Relaxed surfaces of InGaSn4K2 (P212121)

Miller indices refer to the conventional cell with roughly a = 6.5 Å, b = 6.5 Å, c = 22.8 Å. A slab's termination, or an adsorbate's site, needn't be the most stable one. Unless it was free, the lattice is the bulk crystal's, which may come from another functional.

A (001) slab (4 Ga, 4 In, 8 K and 16 Sn atoms), relaxed in r2SCAN+rVV10:
32
Lattice="6.4873 0 0 0 6.502 0 0 0 37.3349" pbc="T T F"
K 5.427 4.006 7.873
Sn 0.512 0.995 8.602
Sn 2.568 5.767 9.216
In 1.755 3.202 10.077
Ga 4.987 6.445 10.137
Sn 4.034 2.037 11.527
Sn 5.912 4.31 11.62
K 0.73 1.068 12.462
K 2.627 4.346 13.463
Sn 3.938 1.063 14.348
Sn 5.791 5.264 14.441
In 1.55 0.003 15.827
Ga 4.947 3.131 15.813
Sn 2.844 4.166 17.183
Sn 0.547 2.314 17.323
K 3.772 0.962 18.16
K 0.528 5.54 19.175
Sn 3.791 4.188 20.012
Sn 6.088 2.336 20.152
Ga 1.703 3.371 21.522
In 4.794 6.499 21.508
Sn 2.548 1.238 22.894
Sn 0.694 5.439 22.987
K 5.871 2.156 23.872
K 3.974 5.434 24.873
Sn 2.669 2.192 25.715
Sn 0.79 4.465 25.808
Ga 1.743 0.057 27.198
In 4.999 3.3 27.258
Sn 5.811 0.735 28.119
Sn 3.756 5.507 28.733
K 2.183 2.496 29.462

A (101) slab (8 Ga, 8 In, 16 K and 32 Sn atoms), relaxed in r2SCAN+rVV10 with the first 22 atoms held:
64
Lattice="6.4873 0 0 0 23.7084 0 0 0 27.9831" pbc="T T F"
Ga 4.835 19.159 11.776
Sn 3.892 23.535 11.803
Sn 6.042 5.766 12.148
Sn 2.747 17.484 12.135
K 3.726 3.469 12.928
In 1.496 0.963 13.212
In 4.992 12.817 13.211
K 6.005 16.308 13.209
K 5.814 9.267 13.282
Sn 2.595 11.109 13.809
Sn 2.5 8.123 13.95
Sn 5.744 22.981 14.033
Sn 5.839 19.995 14.174
K 2.57 21.838 14.701
In 4.739 6.434 14.771
K 2.761 14.797 14.774
In 1.748 18.287 14.772
K 0.483 3.928 15.055
Sn 2.799 1.63 15.835
Sn 5.99 13.62 15.848
Sn 0.649 7.569 16.18
Ga 1.591 11.946 16.207
K 3.029 0.026 7.515
Sn 6.054 22.213 8.115
Sn 0.004 1.323 8.332
K 0.26 5.904 8.594
K 3.642 17.575 8.561
In 1.514 20.269 8.692
K 4.54 12.078 9.327
Sn 6.084 15.451 9.291
Sn 2.613 3.359 9.408
In 3.759 8.66 9.634
Sn 0.817 9.512 9.876
Sn 4.058 21.143 10.045
Ga 4.709 1.837 10.216
Sn 0.476 18.046 10.341
Sn 3.623 5.932 10.418
Ga 1.456 14.084 10.518
Sn 3.865 14.871 11.266
Sn 0.449 3.009 11.379
Ga 1.604 7.44 11.545
K 0.781 21.684 11.454
Sn 0.821 11.817 11.706
Sn 4.064 19.288 16.277
Ga 4.848 23.664 16.438
K 4.025 9.421 16.529
Sn 3.693 4.387 16.604
Sn 0.621 16.233 16.717
Ga 4.699 17.021 17.465
Sn 0.38 1.464 17.565
Sn 3.72 13.058 17.642
Ga 1.466 5.559 17.767
Sn 0.815 9.962 17.938
Sn 4.061 21.593 18.108
In 0.515 22.445 18.349
Sn 5.856 4.038 18.575
Sn 2.841 15.654 18.692
K 1.296 19.027 18.656
In 4.758 10.835 19.291
K 3.504 1.492 19.389
K 0.399 13.53 19.423
Sn 3.247 6.074 19.651
Sn 2.811 8.892 19.868
K 6.272 7.371 20.468

A (101) slab (8 Ga, 8 In, 16 K and 32 Sn atoms), relaxed in r2SCAN+rVV10 with the first 22 atoms held:
64
Lattice="6.4873 0 0 0 23.7084 0 0 0 27.9831" pbc="T T F"
Ga 4.835 19.159 11.776
Sn 3.892 23.535 11.803
Sn 6.042 5.766 12.148
Sn 2.747 17.484 12.135
K 3.726 3.469 12.928
In 1.496 0.963 13.212
In 4.992 12.817 13.211
K 6.005 16.308 13.209
K 5.814 9.267 13.282
Sn 2.595 11.109 13.809
Sn 2.5 8.123 13.95
Sn 5.744 22.981 14.033
Sn 5.839 19.995 14.174
K 2.57 21.838 14.701
In 4.739 6.434 14.771
K 2.761 14.797 14.774
In 1.748 18.287 14.772
K 0.483 3.928 15.055
Sn 2.799 1.63 15.835
Sn 5.99 13.62 15.848
Sn 0.649 7.569 16.18
Ga 1.591 11.946 16.207
K 3.038 0.045 7.548
Sn 6.081 22.267 8.127
Sn 0.01 1.403 8.31
K 0.294 5.944 8.595
K 3.618 17.554 8.568
In 1.53 20.299 8.679
K 4.614 12.119 9.275
Sn 6.1 15.464 9.294
Sn 2.618 3.356 9.51
In 3.801 8.776 9.743
Sn 0.783 9.489 9.87
Sn 4.079 21.155 10.042
Ga 4.733 1.827 10.24
Sn 0.481 18.064 10.338
Sn 3.647 5.977 10.377
Ga 1.457 14.076 10.525
Sn 3.867 14.87 11.264
Sn 0.43 3.015 11.41
Ga 1.61 7.424 11.543
K 0.801 21.66 11.469
Sn 0.818 11.802 11.7
Sn 4.062 19.303 16.283
Ga 4.854 23.68 16.44
K 4.045 9.445 16.514
Sn 3.674 4.382 16.573
Sn 0.623 16.235 16.719
Ga 4.7 17.029 17.458
Sn 0.403 1.419 17.606
Sn 3.725 13.041 17.645
Ga 1.489 5.569 17.743
Sn 0.836 9.95 17.941
Sn 4.027 21.616 18.113
In 0.557 22.329 18.24
Sn 5.861 4.041 18.473
Sn 2.856 15.64 18.689
K 1.371 18.986 18.708
In 4.773 10.805 19.304
K 3.538 1.452 19.389
K 0.375 13.551 19.416
Sn 3.253 5.994 19.673
Sn 2.837 8.838 19.856
K 6.281 7.351 20.435

A (103) slab (12 Ga, 12 In, 24 K and 48 Sn atoms), relaxed in r2SCAN+rVV10 with the first 38 atoms held:
96
Lattice="6.4873 0 0 0 30.0049 0 0 0 30.1954" pbc="T T F"
Ga 4.835 6.628 12.117
K 6.005 3.439 12.231
K 3.917 25.719 12.534
K 0.673 9.137 12.721
K 2.761 1.413 13.023
Ga 1.591 28.229 13.138
Ga 4.896 13.055 13.338
Sn 2.799 14.78 13.442
Sn 5.99 29.901 13.51
K 0.483 17.194 13.689
Sn 0.743 25.793 13.856
Sn 3.892 10.595 13.965
K 5.814 22.786 14.303
Sn 2.5 21.468 14.434
In 1.748 4.586 14.477
In 4.739 19.59 14.476
Sn 5.839 6.389 14.645
Sn 3.689 28.599 14.826
Sn 0.497 13.682 14.932
Sn 3.741 16.948 15.263
Sn 0.445 2.031 15.37
Sn 2.595 24.241 15.55
In 1.496 11.04 15.72
In 4.992 26.043 15.718
Sn 5.744 9.162 15.761
K 2.57 7.844 15.892
Sn 0.649 20.035 16.23
Sn 3.987 4.836 16.339
K 3.726 13.436 16.506
Sn 2.747 0.729 16.686
Sn 6.042 15.849 16.754
Ga 1.653 17.574 16.858
Ga 4.835 2.401 17.057
K 6.005 29.217 17.172
K 3.917 21.492 17.475
K 0.673 4.911 17.661
K 2.761 27.191 17.964
Ga 1.591 24.002 18.078
K 0.529 14.748 7.528
K 2.87 5.776 7.844
Sn 2.749 19.13 8.212
Sn 5.94 4.327 8.335
K 0.541 21.72 8.512
K 5.583 27.084 8.676
Ga 4.598 17.326 8.823
Ga 1.339 2.611 8.9
Sn 3.853 14.838 9.138
Sn 0.839 0.082 9.274
Sn 2.272 25.651 9.254
Sn 5.735 10.695 9.476
In 1.431 8.81 9.738
Sn 3.807 2.836 9.823
Sn 0.522 17.925 9.851
In 4.393 23.775 9.941
Sn 3.769 21.026 10.231
Sn 0.46 6.151 10.382
Sn 2.601 28.317 10.625
In 4.901 0.195 10.69
K 2.559 12.065 10.778
Sn 5.788 13.386 10.793
In 1.533 15.319 10.82
Sn 4.027 9.078 11.302
Sn 0.629 24.267 11.277
Sn 2.781 4.919 11.722
Sn 6.1 20.03 11.737
K 3.385 17.983 11.787
Ga 1.697 21.79 11.874
Ga 4.94 8.84 18.321
K 0.142 12.646 18.408
Sn 2.856 10.599 18.459
Sn 6.025 25.71 18.473
Sn 3.873 6.363 18.918
Sn 0.784 21.551 18.893
In 4.777 15.311 19.375
Sn 2.544 17.244 19.403
K 5.803 18.564 19.418
In 1.657 0.43 19.506
Sn 5.844 2.313 19.571
Sn 3.704 24.478 19.814
Sn 0.525 9.603 19.964
In 1.15 6.854 20.254
Sn 3.766 12.704 20.344
Sn 0.563 27.794 20.373
In 4.674 21.82 20.458
Sn 2.492 19.935 20.72
Sn 4.083 0.543 20.921
Sn 5.516 4.978 20.942
Sn 0.609 15.792 21.058
Ga 4.583 28.019 21.295
Ga 1.354 13.304 21.373
K 2.34 3.546 21.52
K 3.785 8.91 21.684
Sn 2.696 26.303 21.861
Sn 5.993 11.5 21.983
K 6.114 24.853 22.352
K 3.773 15.881 22.668

A (103) slab (12 Ga, 12 In, 24 K and 48 Sn atoms), relaxed in r2SCAN+rVV10 with the first 38 atoms held:
96
Lattice="6.4873 0 0 0 30.0049 0 0 0 30.1954" pbc="T T F"
Ga 4.835 6.628 12.117
K 6.005 3.439 12.231
K 3.917 25.719 12.534
K 0.673 9.137 12.721
K 2.761 1.413 13.023
Ga 1.591 28.229 13.138
Ga 4.896 13.055 13.338
Sn 2.799 14.78 13.442
Sn 5.99 29.901 13.51
K 0.483 17.194 13.689
Sn 0.743 25.793 13.856
Sn 3.892 10.595 13.965
K 5.814 22.786 14.303
Sn 2.5 21.468 14.434
In 1.748 4.586 14.477
In 4.739 19.59 14.476
Sn 5.839 6.389 14.645
Sn 3.689 28.599 14.826
Sn 0.497 13.682 14.932
Sn 3.741 16.948 15.263
Sn 0.445 2.031 15.37
Sn 2.595 24.241 15.55
In 1.496 11.04 15.72
In 4.992 26.043 15.718
Sn 5.744 9.162 15.761
K 2.57 7.844 15.892
Sn 0.649 20.035 16.23
Sn 3.987 4.836 16.339
K 3.726 13.436 16.506
Sn 2.747 0.729 16.686
Sn 6.042 15.849 16.754
Ga 1.653 17.574 16.858
Ga 4.835 2.401 17.057
K 6.005 29.217 17.172
K 3.917 21.492 17.475
K 0.673 4.911 17.661
K 2.761 27.191 17.964
Ga 1.591 24.002 18.078
K 0.508 14.659 7.529
K 2.879 5.791 7.85
Sn 2.756 19.107 8.24
Sn 5.941 4.325 8.334
K 0.545 21.708 8.514
K 5.593 27.086 8.676
Ga 4.598 17.287 8.832
Ga 1.346 2.609 8.884
Sn 3.823 14.801 9.107
Sn 0.853 0.079 9.234
Sn 2.283 25.658 9.263
Sn 5.716 10.699 9.468
In 1.421 8.817 9.73
Sn 3.805 2.841 9.827
Sn 0.517 17.922 9.853
In 4.398 23.774 9.936
Sn 3.766 21.028 10.238
Sn 0.456 6.152 10.38
Sn 2.613 28.334 10.624
In 4.932 0.202 10.693
K 2.541 12.066 10.813
Sn 5.771 13.389 10.788
In 1.52 15.314 10.816
Sn 4.014 9.077 11.306
Sn 0.635 24.266 11.275
Sn 2.778 4.925 11.724
Sn 6.097 20.029 11.736
K 3.391 17.971 11.789
Ga 1.695 21.786 11.875
Ga 4.938 8.843 18.32
K 0.147 12.659 18.406
Sn 2.853 10.601 18.459
Sn 6.022 25.705 18.471
Sn 3.879 6.363 18.92
Sn 0.771 21.553 18.89
In 4.763 15.315 19.379
Sn 2.527 17.241 19.407
K 5.784 18.563 19.382
In 1.688 0.423 19.502
Sn 5.857 2.296 19.572
Sn 3.7 24.478 19.815
Sn 0.522 9.602 19.957
In 1.154 6.855 20.26
Sn 3.761 12.708 20.342
Sn 0.561 27.789 20.368
In 4.665 21.813 20.465
Sn 2.473 19.931 20.728
Sn 5.527 4.972 20.932
Sn 4.096 0.546 20.961
Sn 0.58 15.828 21.089
Ga 4.59 28.021 21.311
Ga 1.354 13.343 21.363
K 2.349 3.544 21.52
K 3.788 8.922 21.682
Sn 2.697 26.305 21.862
Sn 6 11.523 21.956
K 6.123 24.839 22.345
K 3.751 15.971 22.666

A (013) slab (12 Ga, 12 In, 24 K and 48 Sn atoms), relaxed in r2SCAN+rVV10 with the first 40 atoms held:
96
Lattice="6.502 0 0 0 29.9762 0 0 0 30.2932" pbc="T T F"
Ga 6.37 20.18 12.032
Ga 3.383 5.231 12.079
K 1.041 23.439 12.308
K 2.292 16.268 12.645
K 5.543 2.686 12.714
K 4.292 25.491 13.051
Ga 0.132 13.722 13.28
Ga 3.119 28.75 13.327
Sn 4.504 12.119 13.533
Sn 1.043 26.986 13.512
K 2.21 9.682 13.751
Sn 2.315 1.28 13.933
Sn 5.591 16.132 13.981
In 0.001 7.223 14.438
K 4.21 19.153 14.447
Sn 0.911 20.493 14.522
Sn 4.187 5.437 14.649
In 3.25 22.375 14.629
Sn 5.249 28.248 14.87
Sn 2.208 13.262 14.993
Sn 5.459 9.903 15.3
Sn 1.998 24.893 15.423
Sn 0.936 17.728 15.644
In 6.501 0.79 15.664
Sn 4.162 2.672 15.771
K 0.959 4.012 15.846
In 3.252 15.942 15.856
Sn 2.34 7.033 16.313
Sn 5.566 21.886 16.36
K 5.461 13.483 16.542
Sn 1.253 11.046 16.76
Sn 4.294 26.155 16.781
Ga 3.383 9.443 17.013
Ga 6.37 24.391 16.966
K 1.041 27.65 17.242
K 5.543 6.897 17.648
K 2.292 20.479 17.579
K 4.292 29.703 17.985
Ga 0.132 17.934 18.214
Ga 3.119 2.985 18.261
K 5.415 26.975 7.518
Sn 4.447 7.769 8.333
Sn 1.081 22.73 8.341
K 2.183 5.305 8.511
K 5.288 20.237 8.63
K 3.928 14.873 8.745
Ga 6.4 9.447 8.817
Ga 2.84 24.57 9.031
Sn 2.248 27.118 9.038
Sn 5.689 11.901 9.373
Sn 0.612 16.307 9.36
Sn 4.054 1.166 9.466
In 6.199 3.087 9.716
Sn 5.316 23.947 9.839
Sn 2.25 9.08 9.967
In 2.74 18.142 10.052
Sn 5.458 5.832 10.316
Sn 2.012 20.853 10.395
Sn 0.971 13.656 10.724
In 3.222 11.78 10.824
In 0.039 26.486 10.772
Sn 4.175 28.46 10.787
K 0.901 29.794 10.78
Sn 2.381 2.806 11.306
Sn 5.46 17.661 11.4
Sn 1.296 6.891 11.764
K 5.084 8.961 11.84
Sn 4.307 21.98 11.828
Sn 1.056 1.185 18.465
K 1.833 14.204 18.453
Sn 4.547 16.274 18.529
Sn 2.209 5.504 18.893
Sn 5.632 20.359 18.987
In 6.473 11.385 19.469
K 4.152 23.348 19.513
Sn 0.924 24.681 19.506
In 3.29 26.655 19.521
Sn 4.222 9.509 19.569
Sn 5.263 2.312 19.898
Sn 2.207 17.333 19.977
In 5.991 5.023 20.241
Sn 5.501 14.085 20.326
Sn 2.065 29.194 20.454
In 2.948 20.078 20.577
Sn 0.803 21.999 20.827
Sn 3.863 6.858 20.933
Sn 2.438 11.264 20.921
Sn 5.499 26.023 21.255
Ga 6.091 28.572 21.263
K 0.677 8.292 21.548
Ga 3.149 13.718 21.476
K 2.037 2.928 21.663
K 5.434 17.86 21.782
Sn 4.332 0.435 21.952
Sn 1.196 15.396 21.96
K 2.164 26.166 22.775

A (011) slab (8 Ga, 8 In, 16 K and 32 Sn atoms), relaxed in r2SCAN+rVV10 with the first 18 atoms held:
64
Lattice="6.502 0 0 0 23.7043 0 0 0 28.0837" pbc="T T F"
Sn 1.253 1.948 12.165
Sn 4.294 13.901 12.235
K 5.461 4.254 12.982
In 6.501 18.559 13.139
K 1.041 15.068 13.277
In 3.252 6.776 13.382
K 4.21 10.281 13.437
Sn 0.936 8.488 13.933
Sn 4.162 20.225 14.02
Sn 0.911 11.469 14.064
Sn 4.187 23.206 14.151
K 0.959 21.412 14.646
In 0.001 1.214 14.702
K 4.292 16.625 14.807
In 3.25 13.135 14.945
K 2.21 3.735 15.102
Sn 1.043 17.793 15.849
Sn 4.504 6.042 15.918
K 1.351 19.587 7.507
Sn 4.358 21.226 7.994
K 4.269 14.995 8.162
Sn 4.788 18.458 8.402
K 2.176 1.984 8.594
In 6.344 23.109 8.763
Sn 4.536 4.237 9.34
Sn 0.918 16.101 9.284
K 2.711 7.838 9.702
In 3.716 11.46 9.89
Sn 6.082 9.954 9.95
Sn 2.384 22.15 10.015
Ga 2.945 17.681 10.207
Sn 5.44 1.644 10.388
Ga 0.034 5.6 10.432
Sn 1.931 13.533 10.443
Sn 5.266 16.629 11.278
K 5.553 21.309 11.296
Sn 2.362 4.638 11.426
Ga 6.416 12.136 11.637
Ga 3.375 0.357 11.693
Sn 5.649 7.715 11.832
Sn 2.273 19.746 11.773
Sn 2.398 0.275 16.252
Sn 5.524 11.948 16.311
Ga 0.124 7.632 16.391
Ga 3.165 19.558 16.446
Sn 5.613 3.351 16.658
K 2.302 10.385 16.788
Sn 2.015 15.064 16.805
Sn 5.182 18.16 17.64
Ga 3.285 2.389 17.652
Sn 2.189 6.346 17.696
Ga 6.196 14.013 17.877
Sn 5.635 9.544 18.068
Sn 2.831 21.74 18.133
In 0.465 20.233 18.193
K 5.962 0.151 18.382
Sn 1.285 3.752 18.744
Sn 4.169 15.593 18.8
In 3.093 8.585 19.321
K 5.427 6.005 19.49
Sn 1.537 13.236 19.682
K 1.018 16.699 19.921
Sn 1.107 10.467 20.09
K 4.602 12.107 20.577

A (102) slab (8 Ga, 8 In, 16 K and 32 Sn atoms), relaxed in r2SCAN+rVV10 with the first 28 atoms held:
64
Lattice="6.4873 0 0 0 26.2472 0 0 0 26.5859" pbc="T T F"
Sn 0.497 24.731 11.116
Sn 0.649 4.968 11.195
K 2.761 12.322 11.551
K 3.917 6.633 12.143
Sn 5.839 17.514 12.207
Ga 1.653 2.669 12.275
Ga 1.591 9.212 12.264
Sn 5.99 10.924 12.314
In 1.748 15.713 12.381
In 1.496 22.284 12.387
Sn 6.042 0.956 12.497
K 3.726 24.786 12.708
Sn 5.744 20.448 12.781
K 2.57 19.178 13.158
Sn 0.743 6.955 13.428
Sn 0.445 13.371 13.739
Sn 3.689 9.893 13.852
Sn 3.987 16.309 14.163
K 5.814 4.086 14.433
Sn 2.5 2.816 14.81
K 0.483 24.725 14.883
Sn 2.799 22.308 15.094
In 4.739 0.979 15.204
In 4.992 7.551 15.209
Sn 2.747 12.34 15.277
Ga 4.835 14.052 15.327
Ga 4.896 20.595 15.316
Sn 2.595 5.75 15.384
Sn 3.069 12.736 8.119
K 5.778 7.412 8.238
Sn 1.154 17.32 8.49
Sn 1.078 10.762 8.672
Sn 2.31 5.866 8.92
K 0.521 1.938 8.958
K 0.274 20.853 9.122
Sn 2.683 25.566 9.206
In 4.822 10.759 9.494
Sn 3.234 18.96 9.481
K 6.243 14.003 9.63
Ga 5.149 17.183 9.641
Sn 2.991 15.404 9.674
Sn 2.709 8.715 9.756
Ga 4.671 23.914 9.88
In 4.432 4.197 9.971
Sn 3.708 1.57 10.823
Sn 3.786 21.501 10.809
K 0.755 16.309 15.575
K 5.977 11.107 16.447
Sn 3.773 18.297 16.357
Sn 3.743 24.794 16.553
Sn 0.439 21.738 16.758
Sn 0.567 1.97 16.874
Ga 0.691 6.267 17.079
K 2.479 9.161 17.533
In 1.004 19.061 17.504
Ga 1.399 25.795 17.587
In 2.736 13.52 17.868
Sn 5.568 14.49 18.007
K 4.029 3.754 18.091
Sn 5.484 7.708 18.162
Sn 5.982 24.017 18.373
Sn 5.346 17.396 18.637
K 3.724 21.377 18.569
K 2.128 16.394 19.788
